Relaxed structures from a DFT study of Mg substituting for Mo at the (112)[1-10] symmetric tilt grain boundary in C11b MoSi2

They can include metastable forms and reference structures, such as a clean host or a free molecule. Learned potentials proposed many of the starting structures, and made any amorphous part.

A periodic cell (MgMo26Si54), relaxed in r2SCAN:
81
Lattice="9.6053 0 0 0 9.6053 0 4.8027 4.8027 11.7272" pbc="T T T"
Mo 3.207 0.003 0
Mo 6.397 0.003 0.001
Mg 9.605 0.003 0.001
Mo 3.212 3.215 0.001
Mo 6.392 3.216 0.001
Mo 9.605 3.21 0.001
Mo -0.001 6.401 0
Mo 3.213 6.394 0.001
Mo 6.392 6.395 0.001
Si 4.802 1.617 1.301
Si 1.656 1.659 1.307
Si 7.948 1.66 1.307
Si 1.613 4.805 1.301
Si 4.802 4.805 1.294
Si 7.991 4.806 1.301
Si 1.656 7.952 1.307
Si 4.802 7.995 1.301
Si 7.949 7.952 1.307
Si 3.208 3.211 2.634
Si 6.396 3.212 2.634
Si 9.605 3.208 2.625
Si 3.208 6.399 2.634
Si 6.396 6.4 2.634
Si 9.605 6.402 2.625
Si 3.205 9.608 2.625
Si 6.399 9.608 2.625
Si 9.605 9.608 2.66
Mo 1.604 1.607 3.908
Mo 4.802 1.605 3.915
Mo 8.001 1.607 3.908
Mo 4.802 4.806 3.917
Mo 8.003 4.806 3.915
Mo 11.207 4.805 3.915
Mo 1.604 8.004 3.908
Mo 4.802 8.006 3.915
Mo 8.001 8.004 3.908
Si 3.199 3.202 5.204
Si 6.406 3.202 5.205
Si 9.605 3.207 5.2
Si 3.199 6.409 5.204
Si 6.405 6.409 5.204
Si 9.605 6.404 5.2
Si 3.204 9.608 5.2
Si 6.401 9.608 5.2
Si 9.605 9.608 5.199
Si 4.802 4.805 6.53
Si 8.007 4.806 6.529
Si 11.203 4.805 6.529
Si 4.802 8.01 6.529
Si 8.002 8.004 6.524
Si 11.208 8.005 6.524
Si 4.802 11.207 6.529
Si 8.002 11.211 6.524
Si 11.208 11.211 6.524
Mo 9.605 3.203 7.813
Mo 6.406 6.409 7.821
Mo 9.605 6.407 7.813
Mo 12.803 6.409 7.821
Mo 3.201 9.608 7.813
Mo 6.404 9.608 7.813
Mo 9.605 9.608 7.811
Mo 6.406 12.807 7.821
Mo 12.803 12.806 7.821
Si 4.802 4.805 9.069
Si 8.008 4.805 9.104
Si 11.202 4.805 9.104
Si 4.802 8.011 9.104
Si 8.011 8.014 9.094
Si 11.199 8.014 9.095
Si 4.803 11.205 9.104
Si 8.011 11.202 9.095
Si 11.199 11.202 9.094
Si 9.605 6.419 10.427
Si 6.458 6.461 10.421
Si 12.751 6.462 10.421
Si 6.416 9.607 10.427
Si 9.605 9.608 10.434
Si 12.794 9.608 10.427
Si 6.459 12.754 10.421
Si 9.605 12.797 10.427
Si 12.752 12.754 10.421

A periodic cell (MgMo55Si112), relaxed in r2SCAN with the first 20 atoms held:
168
Lattice="9.056 0 0 4.528 9.0347 0 0 0 28.2001" pbc="T T T"
Mo 1.132 0.516 0
Mo 5.66 0.516 0
Mo 5.66 5.033 0
Mo 10.188 5.033 0
Si 3.396 4.014 1.13
Si 7.924 4.014 1.13
Si 7.924 8.532 1.13
Si 12.452 8.532 1.13
Si 5.66 2.734 1.343
Si 10.188 2.734 1.343
Si 5.66 7.251 1.343
Si 10.188 7.251 1.343
Si 5.66 2.734 26.857
Si 10.188 2.734 26.857
Si 5.66 7.251 26.857
Si 10.188 7.251 26.857
Si 3.396 4.014 27.07
Si 7.924 4.014 27.07
Si 7.924 8.532 27.07
Si 12.452 8.532 27.07
Mo 3.396 1.692 2.192
Mo 7.924 1.692 2.193
Mo 3.396 6.21 2.193
Mo 7.924 6.21 2.193
Si 1.132 0.556 2.738
Si 5.66 0.556 2.738
Si 5.66 5.074 2.737
Si 10.188 5.074 2.737
Si 3.396 3.955 3.547
Si 7.924 3.954 3.548
Si 7.924 8.472 3.547
Si 12.452 8.472 3.548
Mo 5.66 2.818 4.077
Mo 10.188 2.818 4.077
Mo 5.66 7.336 4.077
Mo 10.188 7.336 4.077
Si 3.396 1.698 4.728
Si 7.924 1.699 4.732
Si 3.396 6.216 4.73
Si 7.923 6.215 4.731
Si 1.131 0.549 5.397
Si 5.66 0.549 5.397
Si 5.66 5.066 5.397
Si 10.187 5.066 5.396
Mo 3.395 3.95 6.069
Mo 7.923 3.95 6.072
Mo 7.923 8.467 6.069
Mo 12.451 8.468 6.071
Si 5.66 2.828 6.686
Si 10.187 2.828 6.686
Si 5.659 7.346 6.687
Si 10.187 7.346 6.687
Si 3.395 1.677 7.367
Si 7.923 1.682 7.382
Si 3.395 6.2 7.372
Si 7.923 6.198 7.377
Mo 1.131 0.558 7.989
Mo 5.66 0.558 7.989
Mo 5.659 5.077 7.987
Mo 10.188 5.077 7.987
Si 3.395 3.962 8.665
Si 7.923 3.964 8.673
Si 7.923 8.477 8.669
Si 12.451 8.48 8.674
Si 5.66 2.81 9.326
Si 10.187 2.81 9.326
Si 5.661 7.328 9.332
Si 10.185 7.328 9.332
Mo 3.395 1.68 9.972
Mo 7.923 1.688 9.986
Mo 3.395 6.207 9.972
Mo 7.923 6.212 9.979
Si 1.127 0.548 10.532
Si 5.663 0.548 10.532
Si 5.669 5.07 10.533
Si 10.177 5.07 10.533
Si 3.395 3.948 11.285
Si 7.923 3.962 11.345
Si 7.923 8.454 11.331
Si 12.451 8.47 11.354
Mo 5.668 2.807 11.84
Mo 10.178 2.806 11.84
Mo 5.666 7.332 11.869
Mo 10.18 7.332 11.869
Si 3.395 1.712 12.608
Si 7.923 1.762 12.745
Si 3.395 6.303 12.669
Si 7.923 6.279 12.74
Si 1.14 0.5 12.969
Si 5.65 0.5 12.969
Si 5.702 5.017 12.979
Si 10.143 5.018 12.979
Mg 3.394 3.899 14.1
Mo 7.923 3.956 14.1
Mo 7.923 8.495 14.1
Mo 12.451 8.491 14.1
Si 1.14 0.5 15.231
Si 5.65 0.5 15.231
Si 5.702 5.018 15.222
Si 10.143 5.018 15.222
Si 7.923 1.762 15.454
Si 3.395 6.303 15.531
Si 7.923 6.279 15.46
Si 3.395 1.712 15.592
Mo 5.666 7.332 16.331
Mo 10.18 7.332 16.331
Mo 5.668 2.807 16.36
Mo 10.178 2.806 16.36
Si 12.451 8.47 16.847
Si 3.395 3.948 16.915
Si 7.923 3.962 16.855
Si 7.923 8.454 16.869
Si 1.127 0.548 17.668
Si 5.663 0.548 17.668
Si 5.669 5.07 17.668
Si 10.177 5.07 17.668
Mo 3.395 1.68 18.228
Mo 7.923 1.688 18.214
Mo 3.395 6.207 18.229
Mo 7.923 6.212 18.221
Si 5.66 2.81 18.874
Si 10.187 2.81 18.874
Si 5.661 7.328 18.868
Si 10.186 7.328 18.868
Si 3.395 3.962 19.535
Si 7.923 3.964 19.527
Si 7.923 8.477 19.531
Si 12.451 8.48 19.526
Mo 1.131 0.558 20.211
Mo 5.66 0.558 20.211
Mo 5.659 5.077 20.214
Mo 10.188 5.077 20.213
Si 3.395 1.677 20.834
Si 7.923 1.682 20.818
Si 3.395 6.201 20.828
Si 7.923 6.198 20.823
Si 5.66 2.828 21.514
Si 10.187 2.828 21.514
Si 5.659 7.346 21.514
Si 10.187 7.346 21.513
Mo 3.395 3.95 22.131
Mo 7.923 3.95 22.128
Mo 7.923 8.467 22.131
Mo 12.451 8.468 22.129
Si 1.131 0.549 22.803
Si 5.66 0.549 22.803
Si 5.66 5.066 22.803
Si 10.187 5.066 22.803
Si 3.396 1.698 23.472
Si 7.923 1.699 23.468
Si 3.395 6.216 23.47
Si 7.923 6.215 23.469
Mo 5.659 2.818 24.123
Mo 10.188 2.818 24.123
Mo 5.66 7.336 24.122
Mo 10.188 7.336 24.122
Si 3.396 3.955 24.653
Si 7.924 3.955 24.652
Si 7.924 8.472 24.653
Si 12.452 8.472 24.652
Si 1.132 0.556 25.462
Si 5.66 0.556 25.462
Si 5.66 5.074 25.463
Si 10.188 5.074 25.462
Mo 3.396 1.692 26.008
Mo 7.924 1.692 26.007
Mo 3.396 6.21 26.007
Mo 7.924 6.21 26.007

A periodic cell (MgMo55Si112), relaxed in r2SCAN with the first 20 atoms held:
168
Lattice="9.056 0 0 4.528 9.0347 0 0 0 28.2001" pbc="T T T"
Mo 1.132 0.516 0
Mo 5.66 0.516 0
Mo 5.66 5.033 0
Mo 10.188 5.033 0
Si 3.396 4.014 1.13
Si 7.924 4.014 1.13
Si 7.924 8.532 1.13
Si 12.452 8.532 1.13
Si 5.66 2.734 1.343
Si 10.188 2.734 1.343
Si 5.66 7.251 1.343
Si 10.188 7.251 1.343
Si 5.66 2.734 26.857
Si 10.188 2.734 26.857
Si 5.66 7.251 26.857
Si 10.188 7.251 26.857
Si 3.396 4.014 27.07
Si 7.924 4.014 27.07
Si 7.924 8.532 27.07
Si 12.452 8.532 27.07
Mo 3.396 1.694 2.206
Mo 7.924 1.694 2.206
Mo 3.396 6.21 2.205
Mo 7.924 6.21 2.205
Si 1.132 0.56 2.741
Si 5.66 0.559 2.742
Si 5.66 5.078 2.741
Si 10.188 5.079 2.743
Si 3.396 3.96 3.555
Si 7.924 3.96 3.555
Si 7.924 8.476 3.556
Si 12.452 8.476 3.556
Mo 5.66 2.825 4.097
Mo 10.188 2.825 4.097
Mo 5.66 7.343 4.095
Mo 10.188 7.343 4.096
Si 3.397 1.706 4.74
Si 7.924 1.706 4.74
Si 3.394 6.224 4.74
Si 7.926 6.224 4.74
Si 1.132 0.553 5.406
Si 5.66 0.557 5.41
Si 5.66 5.073 5.404
Si 10.188 5.075 5.411
Mo 3.396 3.963 6.091
Mo 7.924 3.963 6.092
Mo 7.93 8.479 6.096
Mo 12.446 8.479 6.096
Si 5.66 2.845 6.698
Si 10.188 2.842 6.693
Si 5.66 7.357 6.692
Si 10.188 7.358 6.702
Si 3.394 1.694 7.388
Si 7.926 1.694 7.388
Si 3.399 6.21 7.391
Si 7.921 6.21 7.391
Mo 1.132 0.569 8.009
Mo 5.66 0.587 8.039
Mo 5.66 5.096 8.009
Mo 10.188 5.083 8.037
Si 3.397 3.976 8.687
Si 7.923 3.976 8.686
Si 7.92 8.492 8.687
Si 12.456 8.492 8.687
Si 5.66 2.836 9.35
Si 10.188 2.791 9.294
Si 5.66 7.34 9.346
Si 10.188 7.352 9.359
Mo 3.374 1.723 10.025
Mo 7.946 1.723 10.025
Mo 3.386 6.217 10.012
Mo 7.933 6.217 10.012
Si 1.132 0.545 10.545
Si 5.66 5.087 10.535
Si 5.66 0.58 10.562
Si 10.188 5.132 10.562
Si 3.456 3.983 11.367
Si 7.863 3.983 11.367
Si 7.917 8.491 11.362
Si 12.459 8.491 11.363
Mo 5.66 2.831 11.881
Mo 5.66 7.325 11.874
Mo 10.188 7.372 11.895
Mg 10.187 2.765 12.052
Si 3.496 1.769 12.787
Si 7.822 1.769 12.786
Si 3.4 6.312 12.771
Si 7.919 6.312 12.771
Si 1.132 0.4 12.998
Si 5.659 0.502 12.996
Si 5.659 5.034 12.966
Si 10.187 5.118 12.972
Mo 3.447 4.024 14.072
Mo 7.871 4.024 14.073
Mo 7.922 8.531 14.1
Mo 12.451 8.532 14.099
Si 1.131 0.526 15.247
Si 5.659 5.016 15.232
Si 10.187 5.013 15.219
Si 5.659 0.51 15.258
Si 3.397 6.309 15.448
Si 7.921 6.309 15.448
Si 3.396 1.796 15.454
Si 7.922 1.796 15.454
Mo 5.659 2.824 16.313
Mo 10.186 2.828 16.299
Mo 5.659 7.35 16.305
Mo 10.187 7.341 16.301
Si 7.921 8.479 16.85
Si 12.452 8.479 16.85
Si 3.398 3.964 16.851
Si 7.919 3.964 16.851
Si 1.131 0.561 17.666
Si 5.659 0.562 17.667
Si 5.659 5.087 17.659
Si 10.187 5.082 17.654
Mo 3.393 1.702 18.191
Mo 7.924 1.702 18.191
Mo 3.394 6.218 18.19
Mo 7.924 6.218 18.19
Si 10.187 2.819 18.846
Si 5.659 7.337 18.847
Si 10.187 7.336 18.845
Si 5.659 2.821 18.852
Si 3.395 3.97 19.515
Si 7.922 3.97 19.515
Si 7.922 8.487 19.515
Si 12.451 8.487 19.515
Mo 1.131 0.567 20.19
Mo 5.659 0.568 20.19
Mo 5.659 5.086 20.19
Mo 10.187 5.084 20.187
Si 3.394 1.687 20.807
Si 7.923 1.687 20.807
Si 3.395 6.205 20.806
Si 7.923 6.205 20.806
Si 5.659 2.836 21.501
Si 10.187 2.836 21.5
Si 5.659 7.353 21.5
Si 10.187 7.353 21.5
Mo 3.395 3.956 22.112
Mo 7.923 3.956 22.112
Mo 7.923 8.473 22.113
Mo 12.45 8.473 22.113
Si 1.131 0.553 22.791
Si 5.659 0.552 22.791
Si 5.659 5.07 22.791
Si 10.187 5.07 22.79
Si 3.395 1.703 23.458
Si 7.923 1.703 23.458
Si 3.395 6.22 23.458
Si 7.923 6.22 23.458
Mo 5.659 2.822 24.11
Mo 10.187 2.822 24.11
Mo 5.659 7.339 24.11
Mo 10.187 7.339 24.11
Si 3.395 3.957 24.645
Si 7.923 3.957 24.645
Si 7.923 8.474 24.645
Si 12.451 8.474 24.645
Si 1.132 0.559 25.454
Si 5.66 0.559 25.454
Si 5.66 5.077 25.454
Si 10.188 5.077 25.454
Mo 3.396 1.693 25.999
Mo 7.924 1.693 25.999
Mo 3.396 6.21 25.999
Mo 7.924 6.21 25.999

A slab (MgMo55Si112), relaxed in r2SCAN with the first 20 atoms held:
168
Lattice="9.056 0 0 4.528 9.0347 0 0 0 40.27" pbc="T T F"
Si 5.659 2.78 17.809
Si 10.187 2.78 17.809
Si 5.659 7.297 17.809
Si 10.187 7.297 17.809
Si 3.395 4.061 18.023
Si 7.923 4.061 18.023
Si 7.923 8.578 18.023
Si 12.451 8.578 18.023
Mo 1.131 0.563 19.155
Mo 5.659 0.563 19.155
Mo 5.659 5.081 19.155
Mo 10.187 5.081 19.155
Si 3.395 4.065 20.284
Si 7.923 4.065 20.284
Si 7.923 8.582 20.284
Si 12.451 8.582 20.284
Si 5.659 2.782 20.499
Si 10.187 2.782 20.499
Si 5.659 7.3 20.499
Si 10.187 7.3 20.499
Si 3.395 2.139 6.498
Si 7.923 2.139 6.498
Si 3.395 6.656 6.498
Si 7.923 6.656 6.498
Mo 5.659 2.809 7.292
Mo 10.187 2.809 7.292
Mo 5.659 7.327 7.292
Mo 10.187 7.327 7.292
Si 3.395 3.993 7.931
Si 7.923 3.993 7.931
Si 7.923 8.511 7.931
Si 12.451 8.511 7.931
Si 1.131 0.597 8.425
Si 5.659 0.597 8.425
Si 5.659 5.115 8.425
Si 10.187 5.115 8.425
Mo 3.395 1.732 9.191
Mo 7.923 1.732 9.191
Mo 3.395 6.249 9.191
Mo 7.923 6.249 9.191
Si 5.659 2.846 9.805
Si 10.187 2.846 9.805
Si 5.659 7.364 9.805
Si 10.187 7.364 9.805
Si 3.395 3.994 10.47
Si 7.923 3.994 10.47
Si 7.923 8.511 10.47
Si 12.451 8.511 10.47
Mo 1.131 0.601 11.131
Mo 5.659 0.601 11.131
Mo 5.659 5.119 11.131
Mo 10.187 5.119 11.131
Si 3.395 1.725 11.763
Si 7.923 1.725 11.763
Si 3.395 6.242 11.763
Si 7.923 6.242 11.763
Si 5.659 2.868 12.448
Si 10.187 2.868 12.448
Si 5.659 7.385 12.448
Si 10.187 7.385 12.448
Mo 3.395 3.997 13.073
Mo 7.923 3.997 13.073
Mo 7.923 8.514 13.073
Mo 12.451 8.514 13.073
Si 1.131 0.598 13.729
Si 5.659 0.598 13.729
Si 5.659 5.115 13.729
Si 10.187 5.115 13.729
Si 3.395 1.743 14.412
Si 7.923 1.743 14.412
Si 3.395 6.261 14.412
Si 7.923 6.261 14.412
Mo 5.659 2.867 15.064
Mo 10.187 2.867 15.064
Mo 5.659 7.384 15.064
Mo 10.187 7.384 15.064
Si 3.395 4.001 15.598
Si 7.923 4.001 15.598
Si 7.923 8.519 15.598
Si 12.451 8.519 15.598
Si 1.131 0.605 16.402
Si 5.659 0.605 16.402
Si 5.659 5.122 16.402
Si 10.187 5.122 16.402
Mo 3.395 1.738 16.955
Mo 7.923 1.738 16.955
Mo 3.395 6.256 16.955
Mo 7.923 6.256 16.955
Mo 3.395 1.741 21.354
Mo 7.923 1.741 21.355
Mo 3.395 6.259 21.355
Mo 7.923 6.259 21.355
Si 1.131 0.607 21.903
Si 5.659 0.607 21.903
Si 5.659 5.124 21.903
Si 10.187 5.124 21.903
Si 3.395 4.004 22.71
Si 7.923 4.003 22.709
Si 7.923 8.521 22.709
Si 12.451 8.521 22.71
Mo 5.659 2.868 23.245
Mo 10.187 2.869 23.245
Mo 5.659 7.386 23.244
Mo 10.186 7.386 23.244
Si 3.395 1.748 23.894
Si 7.923 1.748 23.897
Si 3.395 6.266 23.898
Si 7.923 6.265 23.896
Si 1.13 0.6 24.574
Si 5.659 0.6 24.574
Si 5.658 5.118 24.573
Si 10.187 5.118 24.573
Mo 3.394 4.002 25.24
Mo 7.922 4.001 25.24
Mo 7.922 8.518 25.236
Mo 12.45 8.518 25.237
Si 5.658 2.878 25.86
Si 10.186 2.878 25.86
Si 5.657 7.398 25.861
Si 10.188 7.398 25.861
Si 3.394 1.729 26.537
Si 7.922 1.73 26.548
Si 3.394 6.247 26.546
Si 7.922 6.248 26.542
Mo 1.123 0.61 27.174
Mo 5.666 0.61 27.174
Mo 5.658 5.129 27.176
Mo 10.187 5.128 27.175
Si 7.922 4.006 27.836
Si 7.922 8.525 27.834
Si 12.45 8.526 27.842
Si 3.394 4.009 27.852
Si 5.65 2.857 28.502
Si 10.195 2.857 28.502
Si 5.66 7.375 28.497
Si 10.184 7.375 28.497
Mo 3.394 1.725 29.113
Mo 7.922 6.251 29.132
Mo 7.922 1.748 29.165
Mo 3.394 6.255 29.153
Si 1.131 0.612 29.802
Si 5.657 0.612 29.802
Si 5.655 5.127 29.797
Si 10.19 5.127 29.797
Si 3.394 3.973 30.501
Si 7.923 3.987 30.464
Si 7.922 8.486 30.456
Si 12.45 8.52 30.476
Mo 5.621 2.863 31.087
Mo 10.223 2.863 31.087
Mo 5.649 7.382 31.071
Mo 10.196 7.382 31.071
Si 3.395 1.695 31.688
Si 7.922 1.74 31.849
Si 3.394 6.319 31.807
Si 7.923 6.26 31.831
Si 1.152 0.64 32.399
Si 5.637 0.64 32.398
Si 5.705 5.139 32.352
Si 10.141 5.138 32.352
Mo 7.923 3.956 32.949
Mo 7.922 8.459 32.964
Mo 12.45 8.497 32.98
Si 5.654 7.727 33.731
Si 10.191 7.727 33.732
Si 5.686 3.241 33.766
Si 10.159 3.239 33.765
Mg 3.394 4.507 33.84

A slab (MgMo55Si112), relaxed in r2SCAN with the first 20 atoms held:
168
Lattice="9.056 0 0 4.528 9.0347 0 0 0 40.27" pbc="T T F"
Si 5.659 2.78 17.809
Si 10.187 2.78 17.809
Si 5.659 7.297 17.809
Si 10.187 7.297 17.809
Si 3.395 4.061 18.023
Si 7.923 4.061 18.023
Si 7.923 8.578 18.023
Si 12.451 8.578 18.023
Mo 1.131 0.563 19.155
Mo 5.659 0.563 19.155
Mo 5.659 5.081 19.155
Mo 10.187 5.081 19.155
Si 3.395 4.065 20.284
Si 7.923 4.065 20.284
Si 7.923 8.582 20.284
Si 12.451 8.582 20.284
Si 5.659 2.782 20.499
Si 10.187 2.782 20.499
Si 5.659 7.3 20.499
Si 10.187 7.3 20.499
Mg 5.657 4.991 5.702
Si 3.416 2.255 6.401
Si 7.9 2.254 6.401
Si 3.386 6.673 6.487
Si 7.931 6.672 6.487
Mo 5.658 2.785 7.295
Mo 10.186 2.825 7.274
Mo 10.186 7.325 7.289
Mo 5.659 7.353 7.312
Si 3.386 3.999 7.949
Si 7.931 3.999 7.949
Si 7.912 8.511 7.933
Si 12.462 8.511 7.932
Si 1.13 0.622 8.428
Si 5.658 0.581 8.443
Si 10.186 5.114 8.433
Si 5.659 5.114 8.479
Mo 3.388 1.735 9.188
Mo 7.929 1.735 9.187
Mo 3.397 6.246 9.18
Mo 7.92 6.246 9.18
Si 5.659 2.839 9.803
Si 10.187 2.85 9.797
Si 5.659 7.369 9.814
Si 10.187 7.36 9.802
Si 3.393 3.989 10.479
Si 7.924 3.989 10.479
Si 7.927 8.515 10.473
Si 12.447 8.515 10.473
Mo 1.131 0.599 11.129
Mo 5.659 0.592 11.136
Mo 5.659 5.117 11.136
Mo 10.187 5.12 11.131
Si 3.397 1.723 11.754
Si 7.92 1.723 11.754
Si 3.395 6.242 11.764
Si 7.922 6.242 11.764
Si 5.659 2.865 12.449
Si 10.187 2.866 12.448
Si 5.659 7.386 12.449
Si 10.187 7.386 12.447
Mo 3.395 3.995 13.073
Mo 7.922 3.995 13.073
Mo 7.921 8.513 13.074
Mo 12.452 8.513 13.074
Si 1.131 0.597 13.729
Si 5.659 0.595 13.729
Si 5.659 5.114 13.733
Si 10.187 5.114 13.729
Si 3.395 1.742 14.411
Si 7.923 1.742 14.411
Si 3.395 6.26 14.411
Si 7.923 6.26 14.411
Mo 5.659 2.865 15.064
Mo 10.187 2.865 15.063
Mo 5.659 7.383 15.066
Mo 10.187 7.383 15.064
Si 3.394 4 15.598
Si 7.923 4 15.598
Si 7.923 8.518 15.599
Si 12.451 8.518 15.598
Si 1.131 0.604 16.402
Si 5.659 0.604 16.402
Si 5.659 5.122 16.402
Si 10.187 5.121 16.401
Mo 3.395 1.739 16.955
Mo 7.923 1.739 16.955
Mo 3.395 6.256 16.954
Mo 7.923 6.256 16.954
Mo 3.395 1.741 21.354
Mo 7.923 1.741 21.355
Mo 3.395 6.259 21.355
Mo 7.923 6.259 21.354
Si 1.131 0.607 21.903
Si 5.659 0.607 21.903
Si 5.659 5.124 21.903
Si 10.187 5.124 21.903
Si 3.395 4.005 22.71
Si 7.923 4.003 22.709
Si 7.923 8.521 22.708
Si 12.451 8.521 22.711
Mo 5.659 2.868 23.244
Mo 10.187 2.868 23.244
Mo 5.66 7.386 23.244
Mo 10.186 7.386 23.244
Si 3.395 1.748 23.893
Si 7.923 1.747 23.898
Si 3.395 6.267 23.9
Si 7.923 6.265 23.895
Si 1.13 0.6 24.575
Si 5.66 0.6 24.575
Si 5.659 5.118 24.572
Si 10.187 5.118 24.572
Mo 3.395 4.003 25.239
Mo 7.923 4.001 25.24
Mo 7.923 8.517 25.236
Mo 12.451 8.517 25.24
Si 5.658 2.879 25.858
Si 10.187 2.879 25.858
Si 5.657 7.398 25.862
Si 10.19 7.398 25.861
Si 3.395 1.728 26.532
Si 7.923 6.248 26.538
Si 7.923 1.731 26.553
Si 3.395 6.248 26.553
Mo 1.121 0.607 27.174
Mo 5.669 0.607 27.174
Mo 5.658 5.13 27.175
Mo 10.188 5.13 27.175
Si 7.923 4.006 27.835
Si 7.923 8.528 27.833
Si 12.451 8.528 27.85
Si 3.395 4.012 27.856
Si 5.649 2.856 28.49
Si 10.196 2.856 28.49
Si 5.657 7.378 28.504
Si 10.189 7.378 28.504
Mo 3.395 1.724 29.099
Mo 7.923 6.253 29.129
Mo 7.923 1.751 29.169
Mo 3.395 6.254 29.178
Si 1.127 0.606 29.805
Si 5.663 0.606 29.805
Si 5.662 5.138 29.79
Si 10.184 5.138 29.79
Si 7.923 8.485 30.449
Si 3.395 3.978 30.519
Si 7.923 3.996 30.46
Si 12.451 8.513 30.502
Mo 5.617 2.863 31.065
Mo 10.229 2.863 31.065
Mo 5.651 7.38 31.078
Mo 10.196 7.38 31.077
Si 3.395 1.679 31.657
Si 7.923 6.283 31.815
Si 7.923 1.781 31.897
Si 3.396 6.275 31.897
Si 5.613 5.067 32.33
Si 10.234 5.067 32.33
Si 1.166 0.671 32.422
Si 5.625 0.67 32.421
Mo 7.923 4.031 32.955
Mo 7.923 8.469 32.957
Mo 12.452 8.509 32.993
Si 5.826 3.002 33.65
Si 10.02 3.004 33.65
Si 5.66 7.779 33.758
Si 10.187 7.777 33.756
